Relaxed surfaces of Zr3TaN2 (Cmcm)

Miller indices refer to the conventional cell with roughly a = 7.7 Å, b = 7.4 Å, c = 6.5 Å. A slab's termination, or an adsorbate's site, needn't be the most stable one. Unless it was free, the lattice is the bulk crystal's, which may come from another functional.

A (101) slab with O added as an adsorbate (16 N, 1 O, 8 Ta and 24 Zr atoms), relaxed in r2SCAN with the first 25 atoms held:
49
Lattice="7.3991 0 0 0 10.0477 0 0 0 24.9096" pbc="T T F"
N 0.138 2.125 6.692
Zr 0.123 5.881 7.33
N 0.113 8.045 7.337
Zr 3.641 0.806 7.354
N 3.579 3.068 7.366
Zr 5.835 3.1 7.498
Zr 5.252 8.112 7.545
Zr 0.002 0.237 7.622
Ta 1.493 3.096 7.702
Zr 3.611 5.354 7.67
Ta 2.155 8.152 7.77
N 7.371 4.138 8.73
N 3.721 9.186 8.756
Zr 3.727 2.957 9.771
Zr 7.379 8.009 9.767
Ta 5.197 0.224 9.932
N 7.306 0.245 9.893
Zr 2.131 0.254 9.95
Ta 5.913 5.248 9.915
N 3.783 5.25 9.896
Zr 1.542 5.265 9.97
Zr 3.73 7.496 10.214
Zr 7.36 2.487 10.268
N 3.689 1.27 11.218
N 7.388 6.287 11.191
Zr 3.747 5.08 12.147
Zr 0.087 0.065 12.222
Zr 5.82 7.395 12.376
Zr 5.225 2.215 12.505
N 0.055 2.32 12.517
Ta 2.194 2.4 12.451
Ta 1.472 7.276 12.549
N 3.6 7.316 12.487
Zr 7.312 4.605 12.639
Zr 3.574 9.601 12.646
N 3.642 3.4 13.691
N 7.385 8.389 13.667
Ta 5.775 9.49 14.556
Zr 2.066 4.668 14.736
Zr 3.761 7.275 14.75
Zr 0.154 2.177 14.798
Ta 5.103 4.281 14.835
N 7.181 4.441 15.026
Zr 7.115 6.713 15.039
Zr 1.476 9.352 14.996
N 3.767 9.509 15.038
Zr 3.479 1.61 15.12
N 3.842 5.408 15.745
O 1.613 1.23 15.931

A (101) slab with O added as an adsorbate (16 N, 1 O, 8 Ta and 24 Zr atoms), relaxed in r2SCAN with the first 25 atoms held:
49
Lattice="7.3991 0 0 0 10.0477 0 0 0 24.9096" pbc="T T F"
N 0.138 2.125 6.692
Zr 0.123 5.881 7.33
N 0.113 8.045 7.337
Zr 3.641 0.806 7.354
N 3.579 3.068 7.366
Zr 5.835 3.1 7.498
Zr 5.252 8.112 7.545
Zr 0.002 0.237 7.622
Ta 1.493 3.096 7.702
Zr 3.611 5.354 7.67
Ta 2.155 8.152 7.77
N 7.371 4.138 8.73
N 3.721 9.186 8.756
Zr 3.727 2.957 9.771
Zr 7.379 8.009 9.767
Ta 5.197 0.224 9.932
N 7.306 0.245 9.893
Zr 2.131 0.254 9.95
Ta 5.913 5.248 9.915
N 3.783 5.25 9.896
Zr 1.542 5.265 9.97
Zr 3.73 7.496 10.214
Zr 7.36 2.487 10.268
N 3.689 1.27 11.218
N 7.388 6.287 11.191
Zr 7.371 0.069 12.221
Zr 3.606 5.072 12.15
Zr 5.247 2.379 12.392
Ta 1.507 7.372 12.44
N 0.097 2.323 12.517
Ta 2.223 2.277 12.502
Zr 5.845 7.25 12.503
N 3.615 7.316 12.499
Zr 0.1 4.606 12.649
Zr 3.775 9.602 12.643
N 3.687 3.396 13.701
N 0.014 8.391 13.659
Ta 5.235 4.532 14.619
Zr 7.2 2.203 14.787
Zr 3.682 7.261 14.77
Ta 5.921 9.359 14.784
Zr 1.624 9.498 14.752
Zr 2.22 4.32 15.022
N 7.361 4.454 15.033
N 3.798 9.486 15.013
Zr 3.997 1.611 15.117
Zr 0.085 6.7 15.051
N 3.872 5.379 15.738
O 5.881 1.034 15.871

A (101) slab (16 N, 8 Ta and 24 Zr atoms), relaxed in r2SCAN with the first 25 atoms held:
48
Lattice="7.3991 0 0 0 10.0477 0 0 0 24.9096" pbc="T T F"
N 0.138 2.125 6.692
Zr 0.123 5.881 7.33
N 0.113 8.045 7.337
Zr 3.641 0.806 7.354
N 3.579 3.068 7.366
Zr 5.835 3.1 7.498
Zr 5.252 8.112 7.545
Zr 0.002 0.237 7.622
Ta 1.493 3.096 7.702
Zr 3.611 5.354 7.67
Ta 2.155 8.152 7.77
N 7.371 4.138 8.73
N 3.721 9.186 8.756
Zr 3.727 2.957 9.771
Zr 7.379 8.009 9.767
Ta 5.197 0.224 9.932
N 7.306 0.245 9.893
Zr 2.131 0.254 9.95
Ta 5.913 5.248 9.915
N 3.783 5.25 9.896
Zr 1.542 5.265 9.97
Zr 3.73 7.496 10.214
Zr 7.36 2.487 10.268
N 3.689 1.27 11.218
N 7.388 6.287 11.191
Zr 3.66 5.07 12.141
Zr 0.03 0.061 12.196
Zr 5.243 2.293 12.439
N 0.084 2.309 12.512
Ta 2.213 2.311 12.494
Ta 1.499 7.335 12.476
N 3.605 7.312 12.516
Zr 5.83 7.301 12.462
Zr 0.031 4.601 12.639
Zr 3.68 9.597 12.644
N 3.675 3.42 13.682
N 0.022 8.42 13.654
Ta 5.853 9.453 14.638
Zr 7.304 2.205 14.74
Ta 5.194 4.467 14.704
Zr 3.699 7.32 14.788
Zr 2.136 4.448 14.914
Zr 1.55 9.496 14.866
N 7.282 4.49 15.043
Zr 3.829 1.677 15.081
Zr 7.346 6.752 15.056
N 3.811 9.562 15.072
N 3.834 5.432 15.715

A (112) slab with O added as an adsorbate (32 N, 1 O, 16 Ta and 48 Zr atoms), relaxed in r2SCAN with the first 48 atoms held:
97
Lattice="10.6567 0 0 0.3821 12.4723 0 0 0 24.9793" pbc="T T F"
Zr 1.7 4.41 6.516
Zr 7.028 4.41 6.516
Zr 1.835 10.7 6.52
Zr 7.163 10.7 6.52
Zr 1.134 7.536 6.555
Zr 6.463 7.536 6.555
Ta 0.928 1.409 6.697
Ta 6.257 1.409 6.697
N 2.493 0.183 7.03
N 7.821 0.183 7.03
N 5.278 3.291 7.061
N 10.606 3.291 7.061
N 2.847 6.295 7.066
N 8.176 6.295 7.066
N 5.485 9.483 7.058
N 10.814 9.483 7.058
Zr 3.547 2.111 7.826
Zr 8.876 2.111 7.826
Zr 3.755 8.322 7.819
Zr 9.083 8.322 7.819
Zr 4.596 11.499 7.789
Zr 9.924 11.499 7.789
Ta 4.445 5.192 7.869
Ta 9.773 5.192 7.869
Zr 1.498 0.032 9.147
Zr 6.827 0.032 9.147
Zr 1.726 6.264 9.144
Zr 7.054 6.264 9.144
Ta 1.136 9.426 9.102
Ta 6.465 9.426 9.102
Zr 0.924 3.111 9.177
Zr 6.252 3.111 9.177
N 2.721 8.211 9.823
N 8.049 8.211 9.823
N 5.483 11.274 9.844
N 10.811 11.274 9.844
N 2.643 1.888 9.898
N 7.971 1.888 9.898
N 5.315 5.057 9.851
N 10.643 5.057 9.851
Ta 4.189 0.659 10.65
Ta 9.517 0.659 10.65
Zr 3.61 3.819 10.606
Zr 8.939 3.819 10.606
Zr 4.404 6.974 10.597
Zr 9.733 6.974 10.597
Zr 3.795 10.047 10.611
Zr 9.123 10.047 10.611
Ta 0.944 4.935 11.833
Ta 6.276 4.929 11.825
Zr 1.525 1.776 11.866
Zr 6.858 1.763 11.872
Zr 1.724 8.008 11.868
Zr 7.043 8.019 11.872
Zr 1.123 11.091 11.877
Zr 6.45 11.087 11.882
N 5.153 0.53 12.625
N 10.483 0.537 12.618
N 2.49 3.702 12.577
N 7.819 3.695 12.577
N 5.355 6.783 12.629
N 10.683 6.792 12.649
N 2.798 9.848 12.655
N 8.114 9.858 12.68
Zr 4.206 2.471 13.303
Zr 9.536 2.472 13.309
Zr 8.96 5.547 13.325
Zr 3.629 5.555 13.33
Zr 3.802 11.791 13.334
Ta 4.382 8.636 13.381
Ta 9.706 8.646 13.366
Zr 9.141 11.797 13.36
Ta 0.724 0.437 14.593
Ta 6.031 0.399 14.606
Zr 1.59 3.485 14.647
Zr 6.916 3.473 14.649
Zr 6.235 6.541 14.669
Zr 0.904 6.554 14.715
Zr 7.097 9.711 14.724
Zr 1.739 9.755 14.65
N 5.197 2.299 15.415
N 10.527 2.314 15.422
N 5.341 8.551 15.413
N 10.671 8.57 15.391
N 2.665 11.775 15.395
N 8.031 11.808 15.376
N 2.634 5.397 15.451
N 7.972 5.405 15.451
Ta 4.208 4.179 15.779
Ta 9.545 4.196 15.789
Zr 4.369 10.51 15.92
Zr 3.452 1.174 15.963
Zr 8.797 1.153 15.971
Zr 3.667 7.355 15.952
Zr 8.913 7.403 15.978
Zr 9.637 10.423 16.044
O 8.208 9.198 16.739

A (112) slab with O added as an adsorbate (32 N, 1 O, 16 Ta and 48 Zr atoms), relaxed in r2SCAN with the first 48 atoms held:
97
Lattice="10.6567 0 0 0.3821 12.4723 0 0 0 24.9793" pbc="T T F"
Zr 1.7 4.41 6.516
Zr 7.028 4.41 6.516
Zr 1.835 10.7 6.52
Zr 7.163 10.7 6.52
Zr 1.134 7.536 6.555
Zr 6.463 7.536 6.555
Ta 0.928 1.409 6.697
Ta 6.257 1.409 6.697
N 2.493 0.183 7.03
N 7.821 0.183 7.03
N 5.278 3.291 7.061
N 10.606 3.291 7.061
N 2.847 6.295 7.066
N 8.176 6.295 7.066
N 5.485 9.483 7.058
N 10.814 9.483 7.058
Zr 3.547 2.111 7.826
Zr 8.876 2.111 7.826
Zr 3.755 8.322 7.819
Zr 9.083 8.322 7.819
Zr 4.596 11.499 7.789
Zr 9.924 11.499 7.789
Ta 4.445 5.192 7.869
Ta 9.773 5.192 7.869
Zr 1.498 0.032 9.147
Zr 6.827 0.032 9.147
Zr 1.726 6.264 9.144
Zr 7.054 6.264 9.144
Ta 1.136 9.426 9.102
Ta 6.465 9.426 9.102
Zr 0.924 3.111 9.177
Zr 6.252 3.111 9.177
N 2.721 8.211 9.823
N 8.049 8.211 9.823
N 5.483 11.274 9.844
N 10.811 11.274 9.844
N 2.643 1.888 9.898
N 7.971 1.888 9.898
N 5.315 5.057 9.851
N 10.643 5.057 9.851
Ta 4.189 0.659 10.65
Ta 9.517 0.659 10.65
Zr 3.61 3.819 10.606
Zr 8.939 3.819 10.606
Zr 4.404 6.974 10.597
Zr 9.733 6.974 10.597
Zr 3.795 10.047 10.611
Zr 9.123 10.047 10.611
Ta 0.943 4.923 11.824
Ta 6.286 4.936 11.83
Zr 1.532 1.776 11.873
Zr 6.857 1.763 11.867
Zr 1.718 8.017 11.864
Zr 7.049 8.01 11.869
Zr 1.119 11.094 11.876
Zr 6.441 11.078 11.881
N 5.155 0.523 12.625
N 10.485 0.535 12.622
N 2.503 3.713 12.601
N 7.829 3.696 12.572
N 10.694 6.784 12.634
N 5.369 6.796 12.656
N 2.789 9.848 12.653
N 8.122 9.846 12.66
Zr 4.215 2.455 13.29
Zr 9.55 2.478 13.297
Zr 3.638 5.564 13.325
Zr 8.969 5.555 13.334
Zr 9.133 11.792 13.34
Ta 4.373 8.641 13.386
Ta 9.708 8.632 13.376
Zr 3.803 11.78 13.352
Ta 0.699 0.407 14.604
Ta 6.027 0.413 14.608
Zr 6.922 3.462 14.619
Zr 1.724 9.773 14.646
Zr 1.611 3.477 14.675
Zr 6.229 6.527 14.733
Zr 0.945 6.584 14.692
Zr 7.079 9.736 14.659
N 5.173 2.327 15.432
N 10.53 2.296 15.418
N 2.639 5.39 15.412
N 7.972 5.378 15.449
N 5.312 8.579 15.377
N 10.676 8.582 15.404
N 2.669 11.771 15.413
N 7.985 11.768 15.406
Ta 9.543 4.176 15.77
Ta 4.292 4.238 15.866
Zr 9.001 7.352 15.948
Zr 9.679 10.511 15.939
Zr 3.44 1.181 15.96
Zr 8.767 1.18 15.953
Zr 4.335 10.473 15.955
Zr 3.744 7.246 16.064
O 5.034 5.831 16.776

A (101) slab with H added as an adsorbate (1 H, 16 N, 8 Ta and 24 Zr atoms), relaxed in r2SCAN with the first 25 atoms held:
49
Lattice="7.3991 0 0 0 10.0477 0 0 0 24.9096" pbc="T T F"
N 0.138 2.125 6.692
Zr 0.123 5.881 7.33
N 0.113 8.045 7.337
Zr 3.641 0.806 7.354
N 3.579 3.068 7.366
Zr 5.835 3.1 7.498
Zr 5.252 8.112 7.545
Zr 0.002 0.237 7.622
Ta 1.493 3.096 7.702
Zr 3.611 5.354 7.67
Ta 2.155 8.152 7.77
N 7.371 4.138 8.73
N 3.721 9.186 8.756
Zr 3.727 2.957 9.771
Zr 7.379 8.009 9.767
Ta 5.197 0.224 9.932
N 7.306 0.245 9.893
Zr 2.131 0.254 9.95
Ta 5.913 5.248 9.915
N 3.783 5.25 9.896
Zr 1.542 5.265 9.97
Zr 3.73 7.496 10.214
Zr 7.36 2.487 10.268
N 3.689 1.27 11.218
N 7.388 6.287 11.191
Zr 3.649 5.072 12.145
Zr 0.014 0.064 12.197
Zr 5.243 2.317 12.421
N 0.085 2.312 12.52
Ta 2.213 2.305 12.501
Ta 1.502 7.348 12.47
N 3.61 7.314 12.516
Zr 5.837 7.289 12.459
Zr 0.048 4.603 12.645
Zr 3.708 9.597 12.641
N 3.669 3.41 13.691
N 0.019 8.412 13.662
Zr 7.258 2.201 14.747
Ta 5.2 4.468 14.697
Ta 5.882 9.449 14.67
Zr 3.719 7.316 14.781
Zr 1.583 9.514 14.818
Zr 2.152 4.412 14.942
N 7.294 4.488 15.039
Zr 3.888 1.668 15.1
Zr 7.36 6.746 15.059
N 3.79 9.54 15.057
H 5.808 1.027 15.749
N 3.835 5.426 15.716

A (101) slab with H added as an adsorbate (1 H, 16 N, 8 Ta and 24 Zr atoms), relaxed in r2SCAN with the first 25 atoms held:
49
Lattice="7.3991 0 0 0 10.0477 0 0 0 24.9096" pbc="T T F"
N 0.138 2.125 6.692
Zr 0.123 5.881 7.33
N 0.113 8.045 7.337
Zr 3.641 0.806 7.354
N 3.579 3.068 7.366
Zr 5.835 3.1 7.498
Zr 5.252 8.112 7.545
Zr 0.002 0.237 7.622
Ta 1.493 3.096 7.702
Zr 3.611 5.354 7.67
Ta 2.155 8.152 7.77
N 7.371 4.138 8.73
N 3.721 9.186 8.756
Zr 3.727 2.957 9.771
Zr 7.379 8.009 9.767
Ta 5.197 0.224 9.932
N 7.306 0.245 9.893
Zr 2.131 0.254 9.95
Ta 5.913 5.248 9.915
N 3.783 5.25 9.896
Zr 1.542 5.265 9.97
Zr 3.73 7.496 10.214
Zr 7.36 2.487 10.268
N 3.689 1.27 11.218
N 7.388 6.287 11.191
Zr 3.663 5.069 12.143
Zr 0.019 0.062 12.192
Zr 5.242 2.289 12.433
N 0.082 2.314 12.512
Ta 2.21 2.298 12.486
Ta 1.502 7.338 12.483
N 3.608 7.303 12.517
Zr 5.833 7.31 12.466
Zr 0.03 4.602 12.639
Zr 3.689 9.593 12.635
N 3.67 3.413 13.679
N 0.027 8.418 13.668
Zr 7.295 2.19 14.748
Ta 5.193 4.441 14.709
Ta 5.854 9.446 14.683
Zr 3.716 7.291 14.788
Zr 2.142 4.426 14.916
Zr 1.573 9.498 14.865
N 7.285 4.472 15.032
N 3.8 9.531 15.039
Zr 3.822 1.669 15.07
Zr 7.346 6.733 15.054
H 7.242 0.318 15.706
N 3.836 5.404 15.726

A (101) slab with H added as an adsorbate (1 H, 16 N, 8 Ta and 24 Zr atoms), relaxed in r2SCAN with the first 25 atoms held:
49
Lattice="7.3991 0 0 0 10.0477 0 0 0 24.9096" pbc="T T F"
N 0.138 2.125 6.692
Zr 0.123 5.881 7.33
N 0.113 8.045 7.337
Zr 3.641 0.806 7.354
N 3.579 3.068 7.366
Zr 5.835 3.1 7.498
Zr 5.252 8.112 7.545
Zr 0.002 0.237 7.622
Ta 1.493 3.096 7.702
Zr 3.611 5.354 7.67
Ta 2.155 8.152 7.77
N 7.371 4.138 8.73
N 3.721 9.186 8.756
Zr 3.727 2.957 9.771
Zr 7.379 8.009 9.767
Ta 5.197 0.224 9.932
N 7.306 0.245 9.893
Zr 2.131 0.254 9.95
Ta 5.913 5.248 9.915
N 3.783 5.25 9.896
Zr 1.542 5.265 9.97
Zr 3.73 7.496 10.214
Zr 7.36 2.487 10.268
N 3.689 1.27 11.218
N 7.388 6.287 11.191
Zr 3.714 5.074 12.14
Zr 0.063 0.06 12.2
Zr 5.817 7.374 12.4
Zr 5.235 2.232 12.496
N 0.072 2.313 12.525
Ta 2.198 2.358 12.451
Ta 1.475 7.291 12.518
N 3.595 7.312 12.501
Zr 7.35 4.603 12.639
Zr 3.611 9.6 12.644
N 3.651 3.418 13.68
N 7.372 8.401 13.665
Ta 5.784 9.51 14.599
Zr 0.097 2.2 14.761
Ta 5.152 4.332 14.789
Zr 2.104 4.598 14.823
Zr 3.747 7.309 14.764
Zr 1.493 9.376 14.907
N 7.228 4.469 15.035
Zr 3.561 1.671 15.09
Zr 7.169 6.736 15.051
N 3.758 9.534 15.068
N 3.876 5.439 15.722
H 1.653 1.177 15.851

A (112) slab with H added as an adsorbate (1 H, 32 N, 16 Ta and 48 Zr atoms), relaxed in r2SCAN with the first 48 atoms held:
97
Lattice="10.6567 0 0 0.3821 12.4723 0 0 0 24.9793" pbc="T T F"
Zr 1.7 4.41 6.516
Zr 7.028 4.41 6.516
Zr 1.835 10.7 6.52
Zr 7.163 10.7 6.52
Zr 1.134 7.536 6.555
Zr 6.463 7.536 6.555
Ta 0.928 1.409 6.697
Ta 6.257 1.409 6.697
N 2.493 0.183 7.03
N 7.821 0.183 7.03
N 5.278 3.291 7.061
N 10.606 3.291 7.061
N 2.847 6.295 7.066
N 8.176 6.295 7.066
N 5.485 9.483 7.058
N 10.814 9.483 7.058
Zr 3.547 2.111 7.826
Zr 8.876 2.111 7.826
Zr 3.755 8.322 7.819
Zr 9.083 8.322 7.819
Zr 4.596 11.499 7.789
Zr 9.924 11.499 7.789
Ta 4.445 5.192 7.869
Ta 9.773 5.192 7.869
Zr 1.498 0.032 9.147
Zr 6.827 0.032 9.147
Zr 1.726 6.264 9.144
Zr 7.054 6.264 9.144
Ta 1.136 9.426 9.102
Ta 6.465 9.426 9.102
Zr 0.924 3.111 9.177
Zr 6.252 3.111 9.177
N 2.721 8.211 9.823
N 8.049 8.211 9.823
N 5.483 11.274 9.844
N 10.811 11.274 9.844
N 2.643 1.888 9.898
N 7.971 1.888 9.898
N 5.315 5.057 9.851
N 10.643 5.057 9.851
Ta 4.189 0.659 10.65
Ta 9.517 0.659 10.65
Zr 3.61 3.819 10.606
Zr 8.939 3.819 10.606
Zr 4.404 6.974 10.597
Zr 9.733 6.974 10.597
Zr 3.795 10.047 10.611
Zr 9.123 10.047 10.611
Ta 0.949 4.929 11.829
Ta 6.276 4.931 11.828
Zr 1.527 1.77 11.87
Zr 6.857 1.773 11.869
Zr 1.718 8.016 11.869
Zr 7.051 8.016 11.867
Zr 1.121 11.09 11.876
Zr 6.447 11.09 11.881
N 5.155 0.535 12.624
N 10.483 0.533 12.625
N 2.494 3.698 12.579
N 7.82 3.703 12.58
N 5.363 6.791 12.64
N 10.688 6.786 12.635
N 8.129 9.85 12.656
N 2.791 9.853 12.665
Zr 4.212 2.474 13.304
Zr 9.538 2.476 13.302
Zr 3.641 5.549 13.332
Zr 8.963 5.557 13.331
Zr 3.803 11.797 13.345
Zr 9.131 11.792 13.335
Ta 4.37 8.637 13.384
Ta 9.714 8.635 13.383
Ta 0.695 0.398 14.606
Ta 6.039 0.411 14.604
Zr 1.59 3.477 14.651
Zr 6.92 3.481 14.652
Zr 0.914 6.55 14.687
Zr 6.241 6.566 14.7
Zr 1.764 9.724 14.682
Zr 7.083 9.75 14.662
N 5.196 2.294 15.418
N 10.523 2.301 15.415
N 2.652 5.394 15.446
N 5.353 8.577 15.406
N 10.672 8.566 15.423
N 2.67 11.765 15.401
N 8.007 11.773 15.403
N 7.966 5.403 15.452
Ta 4.215 4.165 15.789
Ta 9.537 4.18 15.781
Zr 3.636 7.355 15.942
Zr 4.363 10.504 15.927
Zr 9.705 10.518 15.926
Zr 3.446 1.162 15.96
Zr 8.778 1.176 15.962
Zr 9.001 7.354 15.96
H 2.892 9.194 16.605

A (112) slab with H added as an adsorbate (1 H, 32 N, 16 Ta and 48 Zr atoms), relaxed in r2SCAN with the first 48 atoms held:
97
Lattice="10.6567 0 0 0.3821 12.4723 0 0 0 24.9793" pbc="T T F"
Zr 1.7 4.41 6.516
Zr 7.028 4.41 6.516
Zr 1.835 10.7 6.52
Zr 7.163 10.7 6.52
Zr 1.134 7.536 6.555
Zr 6.463 7.536 6.555
Ta 0.928 1.409 6.697
Ta 6.257 1.409 6.697
N 2.493 0.183 7.03
N 7.821 0.183 7.03
N 5.278 3.291 7.061
N 10.606 3.291 7.061
N 2.847 6.295 7.066
N 8.176 6.295 7.066
N 5.485 9.483 7.058
N 10.814 9.483 7.058
Zr 3.547 2.111 7.826
Zr 8.876 2.111 7.826
Zr 3.755 8.322 7.819
Zr 9.083 8.322 7.819
Zr 4.596 11.499 7.789
Zr 9.924 11.499 7.789
Ta 4.445 5.192 7.869
Ta 9.773 5.192 7.869
Zr 1.498 0.032 9.147
Zr 6.827 0.032 9.147
Zr 1.726 6.264 9.144
Zr 7.054 6.264 9.144
Ta 1.136 9.426 9.102
Ta 6.465 9.426 9.102
Zr 0.924 3.111 9.177
Zr 6.252 3.111 9.177
N 2.721 8.211 9.823
N 8.049 8.211 9.823
N 5.483 11.274 9.844
N 10.811 11.274 9.844
N 2.643 1.888 9.898
N 7.971 1.888 9.898
N 5.315 5.057 9.851
N 10.643 5.057 9.851
Ta 4.189 0.659 10.65
Ta 9.517 0.659 10.65
Zr 3.61 3.819 10.606
Zr 8.939 3.819 10.606
Zr 4.404 6.974 10.597
Zr 9.733 6.974 10.597
Zr 3.795 10.047 10.611
Zr 9.123 10.047 10.611
Ta 0.95 4.932 11.828
Ta 6.276 4.933 11.827
Zr 1.522 1.775 11.871
Zr 6.849 1.778 11.866
Zr 1.724 8.011 11.87
Zr 7.05 8.016 11.865
Zr 1.119 11.084 11.878
Zr 6.454 11.094 11.871
N 5.148 0.538 12.613
N 10.487 0.53 12.627
N 2.489 3.702 12.585
N 7.817 3.703 12.578
N 5.362 6.784 12.635
N 10.691 6.788 12.635
N 2.805 9.849 12.675
N 8.123 9.849 12.655
Zr 4.19 2.462 13.322
Zr 9.529 2.468 13.305
Zr 3.643 5.541 13.348
Zr 8.968 5.555 13.332
Zr 9.132 11.789 13.336
Ta 4.379 8.617 13.377
Ta 9.706 8.633 13.379
Zr 3.814 11.79 13.352
Ta 0.713 0.417 14.615
Ta 6.051 0.408 14.572
Zr 6.907 3.487 14.647
Zr 1.571 3.484 14.665
Zr 0.921 6.561 14.695
Zr 6.253 6.578 14.685
Zr 1.756 9.727 14.668
Zr 7.066 9.75 14.653
N 5.196 2.275 15.413
N 10.509 2.303 15.418
N 7.955 5.41 15.446
N 5.337 8.591 15.429
N 10.676 8.571 15.42
N 2.651 11.729 15.357
N 7.998 11.77 15.407
N 2.644 5.39 15.455
Ta 4.186 4.119 15.802
Ta 9.521 4.178 15.781
Zr 9.697 10.52 15.925
Zr 3.504 1.058 16.016
Zr 8.773 1.177 15.971
Zr 3.673 7.348 15.954
Zr 9 7.359 15.958
Zr 4.365 10.525 16.031
H 4.369 12.071 17.394
